Relaxed point defects in Ca2Hf3O8 (C2/m)

Each is one defect in a periodic cell, named by the atoms that it adds and removes. Nearby atoms may have rearranged, and its site needn't be the most stable one. Unless it was free, the lattice is the bulk crystal's, which may come from another functional.

One interstitial Li atom (Ca10Hf15LiO40, charge -1), loosely relaxed in r2SCAN:
66
Lattice="-7.5706 -3.2247 5.0289 9.3758 0 5.0158 -5.6488 9.674 0.0044" pbc="T T T"
O -1.417 1.436 0.536
Ca -3.433 6.469 0.716
Li -3.55 3.025 1.374
O 0.339 0.017 2.068
O -5.254 3.167 2.073
O -5.298 6.438 2.125
O 0.319 3.202 2.204
Hf -6.566 4.888 2.407
Hf -0.945 1.664 2.548
Hf -0.945 4.754 2.471
Hf -6.595 7.949 2.511
Hf -0.931 8.186 2.487
O -2.325 3.206 2.743
O 3.341 -0.098 2.788
O -7.866 6.425 2.823
O -2.269 6.42 2.918
O -2.252 -0.032 2.954
Ca 1.528 6.43 4.231
Ca 1.564 0.033 4.258
Ca -9.736 6.474 4.27
Ca -4.142 3.233 4.358
O -6.126 -1.798 4.487
O -0.478 -1.425 4.49
O -0.515 1.396 4.512
O -6.127 1.82 4.524
O -6.131 4.635 4.47
O 5.149 4.603 4.533
O -0.558 4.995 4.467
O -0.485 7.82 4.482
O 5.316 1.908 4.642
Hf 3.578 3.118 4.873
Hf -7.56 -3.187 5.023
Hf -7.564 3.237 4.987
Hf -1.948 6.438 4.976
Hf -1.944 -0.064 5.079
O -3.281 1.446 5.524
O -9.01 1.791 5.508
O -8.974 4.638 5.521
O 2.134 4.604 5.513
O -3.358 7.856 5.531
O 2.319 8.268 5.529
O -3.42 -1.388 5.57
O 2.171 1.793 5.632
O -3.378 5.055 5.561
Ca 5.963 -0.06 5.734
Ca -5.354 0.025 5.789
Ca 0.237 3.216 5.821
Ca -5.413 6.455 5.826
O -1.589 0.009 7.122
O -7.229 3.17 7.075
O -1.56 6.462 7.06
O 4.114 -0.012 7.176
O -1.568 3.286 7.26
O -7.251 6.474 7.276
Hf 2.814 -1.531 7.5
Hf 2.825 1.519 7.524
Hf -2.87 4.777 7.548
Hf -2.869 1.713 7.562
Hf -3.023 -1.648 7.687
O 1.532 -0.015 7.831
O -4.244 0.225 7.854
O -4.166 3.279 7.866
O 1.496 3.219 7.962
O -4.174 6.487 7.981
Ca -0.323 0.003 9.113
O -2.393 5.082 9.531

One interstitial Li atom (Ca10Hf15LiO40, charge -3), loosely relaxed in r2SCAN:
66
Lattice="-7.5706 -3.2247 5.0289 9.3758 0 5.0158 -5.6488 9.674 0.0044" pbc="T T T"
O -1.405 1.464 0.474
Ca -3.456 6.458 0.743
O 0.267 3.154 2
O 0.32 -0.034 2.065
O -5.317 3.208 2.081
O -5.338 6.421 2.13
Hf -0.983 4.716 2.524
Hf -6.612 4.909 2.495
Hf -6.644 7.963 2.514
Hf -1.044 1.612 2.608
Hf -1.103 8.11 2.643
O 3.401 0.071 2.804
O -2.301 6.293 2.847
O -2.287 -0.097 2.872
O -2.275 3.181 2.904
O 3.398 3.253 2.933
O -7.918 6.402 2.853
Ca 1.566 -0.035 4.2
Ca 1.545 6.444 4.201
Ca -4.136 3.243 4.289
Ca -9.772 6.472 4.302
O -0.424 -1.435 4.45
O -0.319 1.38 4.512
O 5.168 1.816 4.503
O -6.156 4.63 4.494
O 5.098 4.647 4.548
O -0.435 5.012 4.463
O -0.344 7.812 4.548
O -6.254 -1.682 4.594
O -6.148 1.795 4.555
Hf 3.704 3.162 4.968
Hf -1.926 6.473 5.005
Li -7.609 -0.268 5.075
Hf -1.87 -0.028 5.056
Hf -7.593 3.266 5.082
O -3.462 -1.369 5.488
O -8.94 1.73 5.485
O 2.278 4.597 5.529
O -3.499 5.095 5.506
O 2.319 8.257 5.499
O -3.341 1.443 5.556
O 2.286 1.784 5.578
O -9.052 4.598 5.558
O -3.415 7.899 5.599
Ca 5.948 -0.017 5.752
Ca 0.28 3.219 5.78
Ca -5.392 6.469 5.824
Ca -5.214 0.046 5.88
O -7.246 3.191 7.112
O -1.545 0.14 7.179
O 4.057 0.054 7.176
O -1.531 3.254 7.208
O -7.237 6.355 7.224
O -1.54 6.614 7.193
Hf -2.729 -1.688 7.402
Hf -2.768 4.845 7.416
Hf 2.798 -1.515 7.525
Hf -2.874 1.763 7.538
Hf 2.765 1.543 7.568
O -4.113 3.32 7.88
O 1.467 3.221 7.984
O -4.155 6.482 7.967
O 1.499 0.034 8.082
Ca -0.589 0.043 9.258
O -2.352 5.11 9.516
Hf -3.841 6.421 10.036

One interstitial Li atom (Ca10Hf15LiO40, charge -2, atomic moments summing to 0.7 μB), loosely relaxed in r2SCAN:
66
Lattice="-7.5706 -3.2247 5.0289 9.3758 0 5.0158 -5.6488 9.674 0.0044" pbc="T T T"
O -1.411 1.437 0.532
Ca -3.435 6.467 0.738
Li -3.553 2.992 1.379
O 0.355 0.001 2.062
O -5.254 3.14 2.061
O -5.286 6.443 2.12
O 0.348 3.223 2.208
Hf -6.564 4.893 2.412
Hf -0.939 1.669 2.543
Hf -0.959 4.74 2.474
Hf -6.606 7.948 2.518
Hf -0.921 8.186 2.48
O -2.348 3.207 2.745
O 3.346 -0.099 2.79
O -7.885 6.405 2.827
O -2.27 6.464 2.925
O -2.274 -0.034 2.963
Ca 1.564 0.041 4.24
Ca 1.522 6.422 4.224
Ca -4.134 3.233 4.337
Ca -9.731 6.473 4.261
O -6.122 -1.804 4.488
O -0.469 -1.428 4.495
O -0.513 1.395 4.516
O -6.111 1.819 4.524
O -6.118 4.634 4.47
O 5.152 4.601 4.526
O -0.566 5.001 4.474
O -0.473 7.826 4.484
O 5.326 1.911 4.639
Hf 3.58 3.107 4.87
Hf -7.555 -3.202 5.042
Hf -7.559 3.237 4.991
Hf -1.948 6.453 4.969
Hf -1.951 -0.065 5.058
O -3.288 1.446 5.525
O -9.011 1.793 5.507
O -8.982 4.641 5.52
O 2.149 4.606 5.509
O -3.361 7.864 5.536
O 2.298 8.267 5.53
O -3.429 -1.388 5.576
O 2.162 1.795 5.636
O -3.378 5.062 5.557
Ca 5.965 -0.055 5.755
Ca -5.362 0.024 5.804
Ca 0.245 3.224 5.815
Ca -5.408 6.457 5.824
O -1.589 0.011 7.116
O -7.228 3.185 7.068
O -1.561 6.46 7.06
O 4.106 -0.017 7.171
O -1.563 3.288 7.243
O -7.239 6.483 7.274
Hf 2.807 -1.528 7.511
Hf 2.809 1.525 7.536
Hf -2.868 4.776 7.542
Hf -2.864 1.715 7.558
Hf -3.02 -1.652 7.682
O 1.515 -0.024 7.835
O -4.243 0.235 7.856
O -4.168 3.28 7.867
O 1.487 3.22 7.968
O -4.172 6.473 7.986
Ca -0.33 0.006 9.115
O -2.384 5.075 9.523

One interstitial Li atom (Ca20Hf30LiO80, charge +1), loosely relaxed in r2SCAN:
131
Lattice="7.454 0 10.0402 -3.8436 6.4493 10.049 -1.9218 -12.8987 5.0245" pbc="T T T"
O 0.335 0.027 2.057
Ca 1.541 0.004 4.271
O -0.497 -7.872 4.49
O -0.503 -5.051 4.502
O -0.483 -1.4 4.494
O -0.494 1.419 4.503
O 2.305 -1.803 5.548
Ca 0.269 -3.227 5.784
O -1.597 -6.485 7.083
O -1.572 -0.001 7.092
O -1.601 -9.674 7.23
O -1.592 -3.233 7.211
O -1.58 3.235 7.226
O 4.079 0.003 7.265
Hf -2.848 -11.223 7.546
Hf 2.763 -4.928 7.526
Hf -2.881 -1.704 7.538
Hf 2.766 -1.531 7.538
Hf -2.87 1.704 7.539
Hf -2.876 4.752 7.546
Hf 2.793 1.521 7.565
O 1.466 -6.447 7.846
O 1.498 0.011 7.9
O 1.456 -9.677 7.987
O 1.463 -3.222 7.969
Ca -0.39 -6.46 9.275
Ca 5.262 -3.239 9.264
Ca -0.399 -0.013 9.284
O 3.23 -8.265 9.528
O -2.434 -7.888 9.513
O -2.405 -5.058 9.51
O 3.234 -4.646 9.511
O 3.248 -1.845 9.515
O -2.41 -1.406 9.521
O -2.411 1.42 9.524
O -2.434 5.062 9.534
O 3.243 1.881 9.61
Hf 1.806 -9.679 10.047
Hf 1.802 -3.242 10.039
Hf 1.664 3.256 9.966
O 0.393 -11.101 10.612
O 0.376 -8.267 10.58
O 0.375 -4.647 10.571
O 0.381 -1.822 10.563
O 6.025 -1.404 10.559
O 0.333 1.828 10.569
Ca -1.641 -9.677 10.817
Ca 4.007 -6.45 10.804
Ca -1.636 -3.229 10.795
Ca 4.004 -0.084 10.779
Ca -1.688 3.235 10.833
O 2.154 -9.67 12.126
O -3.493 -6.448 12.113
O 2.15 -3.224 12.108
O -3.493 0.008 12.113
O 2.186 3.223 12.067
O -3.48 -3.224 12.231
O 2.144 0.012 12.209
O 2.146 -6.445 12.256
O -3.513 3.226 12.258
Hf -4.772 -4.745 12.537
Hf -4.766 -1.693 12.538
Hf 0.852 -1.524 12.548
Hf 0.857 -7.955 12.557
Hf 0.842 -4.914 12.563
Hf 6.487 -4.75 12.553
Hf 6.492 -1.701 12.552
Hf 0.838 1.515 12.555
O 5.225 -9.668 12.797
O -0.443 -6.449 12.893
O 5.2 -3.218 12.872
O -0.442 0.003 12.876
O -0.474 -9.678 12.976
O 5.193 -6.461 12.985
O -0.454 -3.217 12.997
O 5.191 0.004 12.993
O -0.435 3.233 12.991
Ca 3.421 -9.642 14.141
Ca -2.326 -6.416 14.306
Ca 3.336 -3.225 14.301
Ca -2.313 -0.001 14.305
Ca 3.31 3.235 14.419
O -4.353 -5.016 14.543
O 1.312 -4.621 14.547
O 1.317 -1.807 14.537
O 1.321 1.823 14.537
O 1.32 4.636 14.546
O 1.29 -8.282 14.564
Hf 5.511 -12.874 15.043
Hf 5.526 -6.464 15.047
Hf -0.119 -3.209 15.068
Hf 5.529 -0.007 15.069
Hf -0.126 3.223 15.068
O 4.052 -11.455 15.593
O -1.593 -8.242 15.602
O 4.08 -7.889 15.571
O 4.098 -5.055 15.581
O -1.552 -4.623 15.596
O -1.552 -1.809 15.598
O 4.104 -1.411 15.589
O 4.105 1.407 15.594
O -1.551 1.82 15.583
Ca 2.07 -6.429 15.816
Ca -3.568 -3.216 15.844
Ca 2.079 -0.004 15.839
Li 1.992 -10.021 16.494
O 0.223 -3.219 17.139
O 0.228 3.224 17.129
O 0.215 -6.446 17.252
O 0.212 -0.002 17.259
Hf 4.571 -8.142 17.565
Hf -1.078 -7.954 17.595
Hf -1.07 -4.911 17.58
Hf 4.568 -4.752 17.567
Hf -1.081 -1.521 17.587
O 3.211 -9.697 17.834
O -2.362 -6.445 17.915
O 3.281 -3.231 17.894
O 3.281 3.228 17.879
O 3.261 -6.464 18.012
O 3.275 0.005 18.016
Ca 1.418 -3.219 19.326
O -0.605 -4.632 19.573
Hf 3.612 -6.455 20.079
Hf 3.613 0.01 20.079
O 2.174 -7.85 20.628
O 2.191 -5.042 20.598
O 2.191 -1.402 20.6
O 2.182 1.415 20.614
Ca 0.161 -6.438 20.866
O 1.347 -6.428 23.036

One interstitial Ag atom (AgCa10Hf15O40, charge +1), loosely relaxed in r2SCAN:
66
Lattice="-7.5706 -3.2247 5.0289 9.3758 0 5.0158 -5.6488 9.674 0.0044" pbc="T T T"
O -1.394 1.431 0.524
Ca -3.472 6.432 0.771
Ag -3.358 2.845 1.413
O 0.366 -0.011 2.071
O -5.417 3.248 2.059
O 0.365 3.207 2.193
O -5.339 6.409 2.192
Hf -0.885 4.754 2.532
Hf -6.671 4.931 2.529
Hf -6.595 7.961 2.511
Hf -0.969 8.132 2.502
Hf -0.862 1.652 2.551
O 3.398 -0.019 2.835
O -7.925 6.471 2.836
O -2.236 -0.001 2.947
O 3.35 3.203 2.908
O -2.251 6.412 2.948
O -2.146 3.212 3.112
Ca 1.538 6.469 4.243
Ca 1.547 -0.051 4.278
Ca -9.763 6.427 4.278
Ca -4.18 3.222 4.437
O -6.117 -1.825 4.484
O -0.487 -1.437 4.495
O -0.453 1.355 4.527
O -6.163 1.789 4.485
O 5.131 1.83 4.517
O -6.191 4.618 4.511
O 5.092 4.621 4.496
O -0.454 5.043 4.506
O -0.49 7.825 4.482
Hf 3.562 3.253 4.925
Hf -1.92 -0.032 5.015
Hf -7.613 3.191 5.004
Hf -1.92 6.411 5.012
O -3.359 1.374 5.549
O 2.263 1.803 5.522
O 2.222 4.644 5.539
O -3.329 7.829 5.537
O 2.311 8.267 5.538
O -3.336 -1.442 5.558
O -9.019 1.752 5.565
O -9.023 4.6 5.553
O -3.364 5.034 5.566
Ca 5.944 -0.096 5.747
Ca -5.368 -0.025 5.764
Ca 0.227 3.208 5.798
Ca -5.377 6.44 5.8
O -1.586 -0.011 7.089
O -7.228 3.197 7.081
O -1.563 6.423 7.086
O 4.092 0.005 7.187
O -1.598 3.206 7.227
O -7.235 6.432 7.241
Hf -2.882 -1.729 7.535
Hf 2.826 -1.552 7.503
Hf 2.773 1.505 7.506
Hf -2.889 1.695 7.525
Hf -2.881 4.746 7.549
O 1.505 -0.034 7.753
O -4.188 3.217 7.81
O 1.423 3.19 7.97
O -4.17 6.454 7.977
Ca -0.284 0.017 9.056
O -2.418 5.026 9.531
Hf -3.832 6.454 10.032

One interstitial Ag atom (AgCa10Hf15O40, charge +3), loosely relaxed in r2SCAN:
66
Lattice="-7.5706 -3.2247 5.0289 9.3758 0 5.0158 -5.6488 9.674 0.0044" pbc="T T T"
O -1.663 1.636 0.609
Ca -3.463 6.463 0.727
Ag -3.364 2.551 1.276
O 0.343 0.101 2.025
O -5.158 3.237 1.978
O 0.333 3.251 2.2
O -5.303 6.493 2.164
Hf -0.903 4.828 2.454
Hf -6.617 5.026 2.529
Hf -6.559 8.035 2.511
Hf -0.987 8.159 2.479
Hf -0.812 1.68 2.611
O -2.335 3.215 2.844
O -7.871 6.518 2.843
O 3.411 0.02 2.863
O 3.354 3.228 2.895
O -2.269 6.436 2.901
O -2.226 0.032 2.96
Ca 1.541 6.499 4.202
Ca 1.584 -0.003 4.324
Ca -9.754 6.47 4.251
Ca -4.183 3.248 4.442
O -0.543 4.975 4.45
O -0.478 7.78 4.44
O -6.198 -1.751 4.489
O -0.455 -1.36 4.485
O -6.142 1.828 4.459
O 5.116 4.614 4.47
O -6.141 4.664 4.484
O -0.501 1.454 4.558
O 5.094 1.821 4.636
Hf 3.516 3.339 4.877
Hf -1.93 -0.004 5.019
Hf -7.58 3.252 4.967
Hf -1.944 6.413 4.965
O -3.355 1.404 5.542
O -9.008 1.82 5.496
O 2.278 1.88 5.524
O -9.003 4.652 5.518
O -3.323 7.846 5.514
O 2.304 8.332 5.532
O -3.332 -1.434 5.575
O 2.243 4.71 5.556
O -3.371 5.051 5.565
Ca 5.903 -0.262 5.776
Ca -5.386 0.018 5.767
Ca 0.241 3.273 5.842
Ca -5.387 6.489 5.799
O -7.229 3.205 7.047
O -1.592 0.002 7.094
O -1.565 6.452 7.063
O 4.115 0.009 7.19
O -1.577 3.246 7.282
O -7.244 6.462 7.253
Hf -2.875 -1.697 7.52
Hf 2.824 -1.535 7.475
Hf 2.816 1.525 7.484
Hf -2.881 1.733 7.505
Hf -2.882 4.775 7.519
O 1.53 0.025 7.677
O -4.179 3.245 7.81
O 1.55 3.248 7.914
O -4.189 6.494 7.968
Ca -0.244 0.207 8.967
O -2.455 5.103 9.54
Hf -3.822 6.462 9.985

One interstitial Ag atom (AgCa10Hf15O40, charge -1), loosely relaxed in r2SCAN:
66
Lattice="-7.5706 -3.2247 5.0289 9.3758 0 5.0158 -5.6488 9.674 0.0044" pbc="T T T"
Hf 0.007 0.025 0.031
O -1.402 1.382 0.476
Ca -3.446 6.446 0.769
Ag -3.298 3.267 1.792
O -5.473 3.248 2.023
O 0.323 -0.004 2.078
O 0.274 3.25 2.075
O -5.365 6.443 2.148
Hf -6.702 4.942 2.496
Hf -6.624 7.979 2.495
Hf -0.971 8.178 2.503
Hf -1.02 1.76 2.569
Hf -1.019 4.739 2.567
O 3.366 0.022 2.77
O -7.958 6.484 2.806
O 3.329 3.243 2.897
O -2.278 0.013 2.961
O -2.278 6.498 2.97
O -1.695 3.247 3.87
Ca 1.529 -0.032 4.222
Ca 1.541 6.528 4.209
Ca -9.773 6.463 4.269
O -6.123 -1.806 4.505
O -0.528 -1.49 4.487
O -0.382 1.219 4.512
O -6.136 1.848 4.488
O 5.07 1.833 4.475
Ca -4.088 3.256 4.531
O -6.138 4.681 4.477
O 5.063 4.676 4.468
O -0.377 5.284 4.509
O -0.534 7.994 4.506
Hf 3.589 3.246 4.937
Hf -1.899 -0.032 5.018
Hf -7.568 3.25 5.046
Hf -1.887 6.526 5.038
O -3.357 -1.421 5.536
O 2.236 1.817 5.512
O -8.982 1.898 5.504
O -8.997 4.68 5.549
O 2.234 4.674 5.497
O 2.293 8.282 5.529
O -3.36 1.358 5.556
Ca 0.075 3.253 5.563
O -3.344 5.135 5.575
O -3.366 7.903 5.573
Ca -5.393 0.014 5.759
Ca 5.922 0.074 5.796
Ca -5.369 6.463 5.803
O -1.596 0.005 7.102
O -7.245 3.268 7.105
O -1.572 6.497 7.11
O 4.021 0.054 7.213
O -1.599 3.242 7.189
O -7.239 6.479 7.226
Hf -2.9 -1.69 7.521
Hf 2.764 -1.493 7.545
Hf 2.684 1.562 7.52
Hf -2.879 1.721 7.516
Hf -2.87 4.792 7.545
O -4.191 3.261 7.741
O 1.446 0.006 7.861
O 1.423 3.256 7.991
O -4.174 6.462 7.989
Ca -0.358 0.017 9.269
O -2.399 5.034 9.519

One interstitial Ag atom (AgCa10Hf15O40, charge -3), loosely relaxed in r2SCAN:
66
Lattice="-7.5706 -3.2247 5.0289 9.3758 0 5.0158 -5.6488 9.674 0.0044" pbc="T T T"
Hf -5.635 9.624 0.036
O -1.351 1.341 0.409
Ca -3.432 6.315 0.809
Ag -3.347 2.97 1.878
O 0.2 3.26 1.963
O -5.499 3.388 1.952
O 0.337 -0.072 2.06
O -5.383 6.388 2.114
Hf -1.081 1.731 2.537
Hf -1.076 4.723 2.543
Hf -6.753 4.915 2.473
Hf -6.609 7.937 2.481
Hf -0.973 8.159 2.468
O 3.365 0.015 2.756
O -7.992 6.48 2.783
O 3.321 3.242 2.857
O -2.247 -0.14 2.97
O -2.283 6.547 2.972
O -1.641 3.248 3.857
Ca 1.539 -0.043 4.219
Ca -9.793 6.446 4.237
Ca 1.515 6.508 4.159
O 5.085 1.848 4.423
O -6.152 4.689 4.449
O 5.063 4.69 4.392
O -6.124 -1.865 4.507
O -0.486 -1.539 4.484
O -0.382 1.182 4.51
O -6.069 1.859 4.49
Ca -4.034 3.242 4.477
O -0.403 5.292 4.522
O -0.519 8.005 4.481
Hf 3.624 3.275 4.915
Hf -1.885 -0.088 4.988
Hf -7.56 3.226 5.007
Hf -1.872 6.554 5.038
O -8.977 1.911 5.424
O 2.174 4.651 5.433
O -3.37 -1.452 5.519
O -3.34 1.312 5.505
O 2.355 1.766 5.499
Ca 0.102 3.227 5.528
O -8.995 4.669 5.515
O -3.336 5.136 5.543
O 2.296 8.223 5.51
O -3.412 7.886 5.583
Ca -5.406 -0.012 5.735
Ca -5.363 6.41 5.782
Ca 5.935 0.093 5.861
O -1.579 -0.027 7.078
O -1.592 3.214 7.119
O -7.251 3.28 7.08
O -1.588 6.463 7.103
O 4.062 -0.156 7.194
O -7.237 6.474 7.185
Hf -2.87 1.694 7.447
Hf -2.892 -1.704 7.507
Hf 2.94 1.54 7.493
Hf -2.857 4.771 7.509
Hf 2.679 -1.513 7.567
O -4.19 3.227 7.675
O 1.513 0.073 7.899
O 1.463 3.214 7.962
O -4.194 6.382 7.978
Ca -0.346 0.042 9.313
O -2.379 4.97 9.484

One interstitial Ag atom (AgCa10Hf15O40, charge -2, atomic moments summing to 0.6 μB), loosely relaxed in r2SCAN:
66
Lattice="-7.5706 -3.2247 5.0289 9.3758 0 5.0158 -5.6488 9.674 0.0044" pbc="T T T"
Hf 0.016 -0.008 0.042
O -1.367 1.364 0.421
Ca -3.43 6.383 0.817
Ag -3.289 3.257 1.843
O -5.493 3.24 2.009
O 0.207 3.257 2.013
O 0.317 -0.028 2.081
O -5.367 6.442 2.142
Hf -6.68 4.932 2.492
Hf -6.633 7.964 2.5
Hf -0.962 8.193 2.508
Hf -1.061 1.754 2.556
Hf -1.072 4.753 2.567
O 3.362 0.035 2.771
O -7.958 6.458 2.814
O 3.311 3.247 2.888
O -2.276 -0.064 2.977
O -2.269 6.585 2.997
O -1.67 3.249 3.875
Ca 1.52 -0.034 4.218
Ca 1.534 6.528 4.205
Ca -9.776 6.455 4.266
O 5.05 4.678 4.442
O -6.117 -1.824 4.516
O -0.514 -1.503 4.497
O -0.393 1.207 4.523
O 5.055 1.835 4.457
O -6.125 1.859 4.486
Ca -4.053 3.265 4.501
O -6.116 4.687 4.471
O -0.389 5.301 4.526
O -0.513 8.027 4.517
Hf 3.6 3.246 4.939
Hf -1.898 -0.043 5.013
Hf -1.872 6.566 5.045
Hf -7.558 3.263 5.053
O -3.371 -1.425 5.532
O -3.366 1.348 5.542
O 2.234 1.811 5.507
O -8.957 1.912 5.466
Ca 0.08 3.252 5.549
O 2.232 4.674 5.487
O 2.292 8.264 5.532
O -8.987 4.693 5.552
O -3.324 5.149 5.571
O -3.377 7.916 5.593
Ca -5.415 0.017 5.755
Ca 5.937 0.141 5.847
Ca -5.354 6.454 5.804
O -1.603 0.004 7.102
O -7.243 3.296 7.109
O -1.572 6.509 7.122
O 4.003 0.036 7.227
O -1.6 3.231 7.164
O -7.231 6.504 7.214
Hf -2.903 -1.685 7.513
Hf 2.689 1.565 7.523
Hf -2.885 1.715 7.497
Hf -2.858 4.79 7.538
Hf 2.741 -1.495 7.569
O -4.19 3.263 7.727
O 1.435 0.014 7.882
O 1.428 3.261 7.995
O -4.17 6.44 7.987
Ca -0.372 0.021 9.308
O -2.379 5.009 9.509

One interstitial Ag atom (AgCa10Hf15O40, atomic moments summing to 0.7 μB), loosely relaxed in r2SCAN:
66
Lattice="-7.5706 -3.2247 5.0289 9.3758 0 5.0158 -5.6488 9.674 0.0044" pbc="T T T"
O -1.401 1.408 0.503
Ca -3.465 6.472 0.773
Ag -3.31 3.241 1.725
O 0.337 0.021 2.08
O 0.306 3.25 2.144
O -5.439 3.256 2.086
O -5.351 6.452 2.183
Hf -0.949 1.719 2.543
Hf -0.949 4.78 2.545
Hf -6.683 4.959 2.517
Hf -6.616 7.994 2.508
Hf -0.973 8.175 2.511
O 3.371 0.017 2.792
O -7.942 6.497 2.823
O 3.346 3.243 2.924
O -2.26 0.031 2.954
O -2.268 6.468 2.965
O -1.999 3.253 3.533
Ca 1.541 6.504 4.234
Ca 1.535 -0.004 4.254
Ca -9.772 6.467 4.271
O -6.124 -1.803 4.502
O -0.507 -1.426 4.495
O -0.418 1.328 4.513
O -6.173 1.837 4.511
O 5.095 1.818 4.464
O -6.177 4.679 4.51
O 5.08 4.695 4.465
O -0.407 5.172 4.509
O -0.507 7.928 4.499
Ca -4.185 3.26 4.552
Hf -7.563 -3.201 5.035
Hf -1.915 0.002 5.02
Hf 3.647 3.249 4.961
Hf -7.607 3.253 5.025
Hf -1.902 6.493 5.028
O -3.354 -1.404 5.529
O 2.267 1.834 5.537
O -9.006 1.86 5.543
O 2.26 4.666 5.53
O 2.301 8.287 5.538
O -3.382 1.376 5.554
O -9.026 4.662 5.558
O -3.365 5.124 5.574
O -3.339 7.896 5.557
Ca 0.211 3.249 5.712
Ca -5.387 0.009 5.769
Ca 5.926 0.036 5.777
Ca -5.377 6.486 5.805
O -1.595 0.018 7.093
O -7.244 3.249 7.098
O -1.57 6.479 7.1
O 4.051 0.05 7.221
O -1.607 3.245 7.176
O -7.25 6.473 7.218
Hf -2.906 -1.689 7.512
Hf 2.786 -1.503 7.532
Hf 2.717 1.543 7.534
Hf -2.894 1.726 7.515
Hf -2.876 4.786 7.54
O 1.462 -0.001 7.831
O -4.2 3.262 7.753
O 1.414 3.249 7.978
O -4.175 6.479 7.986
Ca -0.362 0.01 9.193
O -2.413 5.043 9.52

One interstitial Ag atom (AgCa10Hf15O40, charge +2, atomic moments summing to 1 μB), loosely relaxed in r2SCAN:
66
Lattice="-7.5706 -3.2247 5.0289 9.3758 0 5.0158 -5.6488 9.674 0.0044" pbc="T T T"
O -1.52 1.537 0.558
Ca -3.471 6.468 0.737
Ag -3.352 2.594 1.31
O 0.359 0.066 2.042
O -5.261 3.278 2.016
O 0.351 3.247 2.2
O -5.312 6.473 2.174
Hf -0.904 4.806 2.481
Hf -6.626 4.995 2.525
Hf -6.573 8.016 2.505
Hf -0.984 8.159 2.476
Hf -0.822 1.676 2.586
O 3.397 0.013 2.833
O -7.888 6.508 2.836
O -2.23 0.031 2.946
O -2.252 3.233 2.943
O 3.352 3.243 2.892
O -2.264 6.438 2.918
Ca 1.535 6.493 4.213
Ca 1.57 -0.006 4.298
Ca -9.763 6.469 4.261
Ca -4.175 3.259 4.42
O -0.487 7.81 4.447
O -6.168 -1.759 4.478
O -0.466 -1.379 4.484
O -0.476 1.428 4.544
O -6.146 1.829 4.463
O 5.101 1.833 4.55
O 5.118 4.633 4.468
O -6.162 4.657 4.495
O -0.502 5.022 4.469
Hf 3.548 3.323 4.888
Hf -1.928 -0.005 5.004
Hf -7.593 3.236 4.981
Hf -1.937 6.424 4.984
O -3.351 1.413 5.535
O -9.011 1.796 5.518
O 2.28 1.868 5.516
O -9.017 4.637 5.521
O 2.24 4.695 5.544
O -3.324 7.857 5.516
O 2.306 8.312 5.528
O -3.34 -1.415 5.559
O -3.371 5.06 5.566
Ca 5.922 -0.197 5.746
Ca -5.377 0.02 5.76
Ca 0.24 3.264 5.822
Ca -5.385 6.484 5.794
O -1.593 0.012 7.079
O -7.233 3.217 7.056
O -1.566 6.459 7.071
O 4.11 0.026 7.174
O -7.245 6.461 7.235
O -1.587 3.256 7.258
Hf -2.883 -1.701 7.524
Hf 2.826 -1.521 7.478
Hf 2.809 1.541 7.484
Hf -2.885 1.738 7.503
Hf -2.889 4.785 7.541
O 1.524 0.027 7.7
O -4.185 3.25 7.809
O 1.5 3.237 7.932
O -4.188 6.506 7.965
Ca -0.264 0.149 8.99
O -2.458 5.102 9.538
Hf 1.794 -3.17 9.999

One interstitial B atom (BCa10Hf15O40, charge -1), loosely relaxed in r2SCAN:
66
Lattice="-7.5706 -3.2247 5.0289 9.3758 0 5.0158 -5.6488 9.674 0.0044" pbc="T T T"
Hf -5.603 9.635 0.055
O -1.405 1.337 0.448
Ca -3.42 6.458 0.789
B -3.592 2.821 1.928
O 0.366 -0.091 2.06
O 0.103 3.181 2.138
O -5.246 6.418 2.247
O -5.085 3.176 2.269
Hf -1.461 1.788 2.422
Hf -0.946 4.828 2.487
Hf -6.56 4.929 2.521
Hf -6.551 7.975 2.51
Hf -0.935 8.186 2.487
O -2.63 3.73 2.682
O 3.374 0.002 2.751
O -7.852 6.402 2.834
O -2.285 -0.159 2.903
O 3.435 3.216 2.989
O -2.245 6.568 2.956
Ca 1.524 0.074 4.179
Ca -9.748 6.453 4.217
O 5.189 1.665 4.311
Ca 1.585 6.412 4.264
O -0.739 1.554 4.377
O 5.198 4.709 4.433
O -6.134 -1.84 4.511
O -0.461 -1.347 4.505
Ca -4.194 3.223 4.515
O -6.135 4.641 4.547
O -0.477 5.061 4.492
O -0.445 7.883 4.472
O -6.177 1.782 4.563
Hf -1.973 0.01 4.958
Hf -7.592 3.241 4.996
Hf -1.908 6.506 4.999
Hf 4.035 3.17 5.11
O -3.411 -1.394 5.456
O -9.011 1.859 5.516
O -9 4.648 5.524
O -3.332 5.099 5.542
O -3.342 7.902 5.535
O 2.362 8.188 5.529
O -3.44 1.353 5.564
O 2.432 1.805 5.596
O 2.441 4.587 5.573
Ca 0.347 3.218 5.715
Ca 5.886 0.029 5.802
Ca -5.355 6.487 5.769
Ca -5.471 -0.043 5.857
O -1.586 0.006 7.015
O -7.223 3.24 7.074
O -1.578 3.212 7.121
O -7.243 6.473 7.093
O -1.561 6.465 7.078
O 4.048 -0.069 7.241
Hf -2.913 -1.693 7.435
Hf 2.738 -1.568 7.548
Hf -2.888 1.681 7.507
Hf -2.848 4.743 7.511
Hf 2.786 1.451 7.578
O -4.177 3.235 7.776
O 1.469 -0.011 7.883
O 1.546 3.212 7.939
O -4.163 6.418 7.972
Ca -0.432 -0.043 9.315
O -2.361 5.014 9.486
